Relaxed crystal structures

CuFeO2 (P63/mmc), relaxed in PBE:
{"group": "P6_3/mmc", "cell": {"a": 3.06, "c": 11.453}, "sites": [["Cu", "2c", "1/3", "2/3", 0.25], ["Fe", "2a", 0, 0, 0], ["O", "4f", "1/3", "2/3", 0.0898]]}

Y3FeO6 (Cmc21), relaxed in PBE:
{"group": "Cmc2_1", "cell": {"a": 8.89, "b": 11.15, "c": 5.452}, "sites": [["Y", "8b", 0.3066, 0.1054, 0], ["Y", "4a", 0, 0.1021, 0.5471], ["Fe", "4a", 0, 0.3082, 0.9701], ["O", "8b", 0.1607, 0.0164, 0.2734], ["O", "8b", 0.158, 0.2361, 0.789], ["O", "4a", 0, 0.4606, 0.8106], ["O", "4a", 0, 0.284, 0.3133]]}

FeAsO4 (Pc), relaxed in PBE:
{"group": "Pn", "cell": {"a": 7.522, "b": 5.495, "c": 5.394, "beta": 90.1}, "sites": [["Fe", "2a", 0.127, 0.8012, 0], ["As", "2a", 0.3773, 0.3016, -0.0002], ["O", "2a", 0.0633, 0.7709, 0.3338], ["O", "2a", 0.2013, 0.1189, 0.9258], ["O", "2a", 0.4266, 0.2696, 0.3078], ["O", "2a", 0.3198, 0.5951, 0.9337]]}
